Relaxed point defects in LiCoV4O8 (F-43m)

Each is one defect in a periodic cell, named by the atoms that it adds and removes. Nearby atoms may have rearranged, and its site needn't be the most stable one. Unless it was free, the lattice is the bulk crystal's, which may come from another functional.

One O vacancy (Co6Li6O47V24, net moment 24 μB), relaxed in r2SCAN:
83
Lattice="8.2821 4.141 -4.141 4.141 -8.2821 -4.141 -8.2821 4.141 -4.141" pbc="T T T"
O 5.249 -1.111 -11.305
O 3.036 1.107 -11.303
Co 2.079 -2.054 -10.335
O 5.271 -3.008 -9.396
O -1.107 -1.129 -9.422
O 7.173 -1.118 -9.401
O 1.146 1.13 -9.404
O 3.025 3.041 -9.388
V -1.064 -3.075 -9.282
V 5.222 -1.014 -9.339
V 3.135 1.082 -9.347
V 1.058 3.094 -9.327
O 0.95 -3.183 -9.224
O 3.216 -0.927 -9.234
O 5.154 1.011 -9.226
O 0.951 5.103 -9.23
Li 0.007 0.005 -8.307
Li 8.293 -0.019 -8.278
Li 4.131 4.16 -8.265
O 9.244 -5.082 -7.324
O 7.337 -3.197 -7.324
O -0.937 -3.138 -7.257
O -3.139 -0.95 -7.292
O 5.102 -0.945 -7.327
O 3.203 0.933 -7.337
O 0.953 3.2 -7.32
O -0.948 5.101 -7.321
V -1.073 -5.15 -7.226
V 1.062 -3.069 -7.223
V 9.343 -3.082 -7.229
O 3.026 -3.032 -7.19
O 1.121 -1.096 -7.169
V 3.096 -1.073 -7.229
O 9.423 -1.127 -7.158
V -3.084 1.051 -7.215
O -1.115 1.114 -7.182
V 5.217 1.061 -7.229
O 7.188 1.107 -7.16
O -3.036 3.024 -7.171
O 5.244 3.032 -7.163
V -1.062 3.097 -7.219
V 1.066 5.205 -7.225
O 5.242 -5.258 -7.143
O 3.034 5.294 -7.15
Co 6.206 -2.085 -6.202
Co 2.053 2.031 -6.217
Co -1.873 -1.869 -6.016
O 1.11 -3.035 -5.254
O 2.992 -1.137 -5.276
O 5.255 1.106 -5.257
O -1.133 2.988 -5.281
O 7.14 3.003 -5.289
V 5.185 -5.233 -5.171
V 3.081 -3.082 -5.215
V 0.952 -1.084 -5.222
V -1.091 0.948 -5.237
V 7.222 1.05 -5.185
O -3.034 1.121 -5.237
V -3.096 3.09 -5.213
V 5.195 3.074 -5.188
V 3.082 5.179 -5.185
O 3.175 -5.098 -5.081
O 5.076 -3.211 -5.093
O 7.343 -0.96 -5.091
O 0.9 0.901 -5.127
O -5.11 3.203 -5.087
O 3.181 3.163 -5.098
O 5.088 5.085 -5.096
Li -0.003 4.116 -4.166
Li 8.268 4.124 -4.158
Li 4.101 -0.005 -4.144
O 3.194 -3.189 -3.203
V -1.092 -1.089 -3.19
O 0.905 -0.962 -3.239
O -0.976 0.912 -3.235
O -3.194 3.199 -3.213
V 3.122 -5.212 -3.075
V 1.031 1.066 -3.101
V 3.087 3.073 -3.104
O 2.987 1.109 -3.009
Co 2.056 -2.053 -2.097
Co -2.072 2.062 -2.094
O 1.119 1.101 -1.101
